Relaxed structures from a DFT study of N at the Σ3 (111)[1-10] symmetric tilt grain boundary (coherent twin) in fcc Rh

They can include metastable forms and reference structures, such as a clean host or a free molecule. Learned potentials proposed many of the starting structures, and made any amorphous part.

A bicrystal and its third vector (NRh144), relaxed in r2SCAN:
145
Lattice="8.0623 4.6548 0 -8.0623 4.6548 0 0 0 26.3867" pbc="T T T"
Rh -0.673 1.164 0
Rh 2.016 1.164 -0.001
Rh -4.703 3.49 0
Rh -2.017 3.491 0
Rh 0.671 3.492 0
Rh 3.36 3.492 0
Rh 6.048 3.491 0
Rh -3.358 5.818 0
Rh -0.672 5.818 0.001
Rh 2.016 5.817 0
Rh 4.703 5.818 0.001
Rh 0.672 8.145 0
Rh 0.671 0.387 2.197
Rh -3.36 2.715 2.2
Rh -0.674 2.716 2.2
Rh 2.015 2.716 2.197
Rh 4.703 2.716 2.2
Rh -4.703 5.042 2.197
Rh -2.016 5.042 2.2
Rh 0.671 5.042 2.2
Rh 3.359 5.043 2.2
Rh 6.046 5.043 2.2
Rh -0.672 7.37 2.2
Rh 2.015 7.368 2.2
Rh -2.019 1.938 4.389
Rh 0.666 1.941 4.379
Rh 3.362 1.941 4.379
Rh -6.048 4.262 4.379
Rh -3.359 4.265 4.386
Rh -0.674 4.268 4.389
Rh 2.013 4.269 4.386
Rh 4.701 4.268 4.389
Rh 7.387 4.265 4.386
Rh -2.016 6.592 4.389
Rh 0.668 6.593 4.389
Rh 3.359 6.593 4.389
Rh 2.014 1.163 6.533
Rh -0.679 1.17 6.579
Rh -4.708 3.483 6.579
Rh -2.022 3.493 6.587
Rh 0.662 3.492 6.579
Rh 3.366 3.491 6.579
Rh 6.05 3.494 6.587
Rh -3.357 5.825 6.579
Rh -0.674 5.818 6.588
Rh 2.013 5.813 6.587
Rh 4.701 5.818 6.588
Rh 0.673 8.138 6.579
Rh 0.605 0.35 8.737
Rh 2.013 2.791 8.738
Rh -4.639 5.004 8.738
Rh -3.366 2.706 8.8
Rh -0.713 2.738 8.78
Rh 4.74 2.738 8.78
Rh 0.66 5.043 8.8
Rh 3.368 5.043 8.8
Rh -2.012 5.052 8.8
Rh 6.039 5.052 8.801
Rh 2.014 7.325 8.78
Rh -0.669 7.361 8.8
N 2.014 1.164 9.909
Rh -2.023 1.929 11
Rh -3.322 4.244 11.019
Rh 7.349 4.244 11.019
Rh -0.669 4.277 10.999
Rh 2.013 4.312 11.019
Rh 4.695 4.278 10.999
Rh -2.011 6.584 10.999
Rh 0.659 6.594 11
Rh 3.369 6.593 10.999
Rh 0.604 1.978 11.063
Rh 3.423 1.977 11.064
Rh -6.048 4.19 11.063
Rh -0.678 1.159 13.228
Rh -4.7 3.49 13.229
Rh -2.014 3.489 13.216
Rh 0.671 3.496 13.229
Rh 3.355 3.496 13.229
Rh 6.04 3.488 13.216
Rh -3.358 5.814 13.229
Rh -0.675 5.818 13.215
Rh 2.013 5.822 13.216
Rh 4.7 5.818 13.215
Rh 0.663 8.144 13.228
Rh 2.013 1.163 13.272
Rh -2.017 1.939 15.419
Rh 0.667 1.942 15.429
Rh 3.362 1.942 15.429
Rh -6.048 4.263 15.429
Rh -3.359 4.266 15.423
Rh -0.672 4.269 15.419
Rh 2.014 4.269 15.423
Rh 4.702 4.269 15.419
Rh 7.388 4.266 15.423
Rh -2.016 6.594 15.419
Rh 0.67 6.595 15.419
Rh 3.36 6.595 15.419
Rh 0.668 0.387 17.611
Rh -3.359 2.714 17.61
Rh -0.675 2.716 17.609
Rh 2.014 2.718 17.611
Rh 4.703 2.716 17.609
Rh -4.703 5.041 17.611
Rh -2.015 5.042 17.609
Rh 0.67 5.045 17.61
Rh 3.358 5.045 17.609
Rh 6.044 5.042 17.61
Rh -0.675 7.369 17.61
Rh 2.014 7.368 17.609
Rh -0.672 1.164 19.806
Rh 2.015 1.164 19.805
Rh -4.704 3.491 19.806
Rh -2.017 3.492 19.806
Rh 0.671 3.491 19.806
Rh 3.359 3.491 19.806
Rh 6.047 3.492 19.806
Rh -3.36 5.819 19.806
Rh -0.673 5.819 19.807
Rh 2.015 5.818 19.806
Rh 4.702 5.819 19.807
Rh 0.671 8.146 19.806
Rh -2.016 1.94 22.001
Rh 0.672 1.94 22.002
Rh 3.359 1.94 22.002
Rh -6.047 4.267 22.002
Rh -3.359 4.267 22.002
Rh -0.672 4.267 22.001
Rh 2.015 4.268 22.002
Rh 4.703 4.267 22.001
Rh 7.39 4.267 22.002
Rh -2.015 6.595 22.001
Rh 0.672 6.595 22.001
Rh 3.359 6.595 22.001
Rh 0.671 0.388 24.188
Rh -3.361 2.715 24.188
Rh -0.673 2.715 24.188
Rh 2.015 2.715 24.187
Rh 4.702 2.715 24.188
Rh -4.704 5.042 24.188
Rh -2.016 5.043 24.188
Rh 0.671 5.042 24.188
Rh 3.359 5.042 24.188
Rh 6.046 5.043 24.188
Rh -0.672 7.37 24.188
Rh 2.015 7.37 24.188

A bicrystal and its third vector (NRh60), relaxed in r2SCAN:
61
Lattice="4.0312 2.3274 0.0011 -5.3749 4.6548 -0.0006 0.0054 0.003 26.4987" pbc="T T T"
Rh 0.675 0.391 2.182
Rh -0.67 2.717 2.185
Rh 2.017 2.719 2.183
Rh -2.013 5.045 2.183
Rh 0.673 5.045 2.185
Rh -2.015 1.942 4.373
Rh 0.669 1.945 4.369
Rh 3.362 1.942 4.363
Rh -3.357 4.264 4.369
Rh -0.671 4.268 4.373
Rh 2.02 1.167 6.522
Rh -0.671 1.169 6.559
Rh -2.023 3.486 6.572
Rh 0.663 3.489 6.573
Rh -0.667 5.818 6.56
Rh 0.647 0.375 8.724
Rh -0.704 2.727 8.808
Rh 2.015 2.785 8.752
Rh -1.956 5.008 8.752
Rh 0.666 5.01 8.808
N 2.018 1.166 9.946
Rh -2.004 1.977 11.06
Rh 0.618 1.978 11.12
Rh 3.389 1.957 11.15
Rh -3.353 4.201 11.12
Rh -0.634 4.259 11.06
Rh -0.665 1.17 13.322
Rh -2.004 3.498 13.305
Rh 0.683 3.499 13.306
Rh -0.663 5.822 13.323
Rh 2.02 1.167 13.356
Rh -2.009 1.945 15.51
Rh 0.676 1.948 15.514
Rh 3.37 1.946 15.517
Rh -3.35 4.267 15.514
Rh -0.665 4.272 15.51
Rh 0.679 0.393 17.703
Rh -0.665 2.721 17.703
Rh 2.022 2.722 17.701
Rh -2.007 5.046 17.701
Rh 0.68 5.047 17.703
Rh -0.663 1.169 19.898
Rh 2.025 1.17 19.899
Rh -2.007 3.498 19.899
Rh 0.681 3.497 19.9
Rh -0.664 5.826 19.899
Rh -2.006 1.946 22.094
Rh 0.682 1.946 22.095
Rh 3.369 1.946 22.095
Rh -3.35 4.274 22.095
Rh -0.662 4.273 22.094
Rh 0.683 0.396 24.281
Rh -0.661 2.724 24.282
Rh 2.028 2.723 24.282
Rh 0.684 5.05 24.282
Rh -2.004 5.051 24.282
Rh -0.664 1.169 26.481
Rh 2.022 1.169 26.479
Rh -2.01 3.495 26.481
Rh 0.677 3.496 26.482
Rh -0.665 5.825 26.482

A bicrystal and its third vector (NRh36), relaxed in r2SCAN:
37
Lattice="4.0312 2.3274 0 -4.0312 2.3274 0 -0.0001 -0.0004 26.6451" pbc="T T T"
Rh 0.671 0.39 2.166
Rh -0.674 2.717 2.166
Rh 2.014 2.716 2.166
Rh -2.017 1.938 4.353
Rh 0.667 1.943 4.353
Rh 3.361 1.943 4.353
Rh -0.673 1.166 6.545
Rh 2.014 1.166 6.514
Rh 0.67 3.493 6.545
Rh 0.641 0.373 8.755
Rh -0.643 2.701 8.755
Rh 2.014 2.752 8.755
N 2.014 1.166 10.007
Rh -2.017 1.906 11.228
Rh 0.64 1.959 11.228
Rh 3.388 1.959 11.228
Rh -0.673 1.166 13.45
Rh 2.014 1.166 13.476
Rh 0.671 3.493 13.45
Rh -2.017 1.938 15.644
Rh 0.668 1.943 15.644
Rh 3.361 1.943 15.644
Rh 0.671 0.39 17.831
Rh -0.674 2.717 17.831
Rh 2.014 2.716 17.831
Rh -0.674 1.165 20.03
Rh 2.014 1.165 20.031
Rh 0.67 3.492 20.03
Rh -2.017 1.941 22.225
Rh 0.671 1.94 22.225
Rh 3.357 1.94 22.225
Rh 0.669 0.388 24.412
Rh -0.672 2.715 24.412
Rh 2.014 2.717 24.412
Rh -0.673 1.165 26.613
Rh 2.014 1.165 26.607
Rh 0.671 3.492 26.613
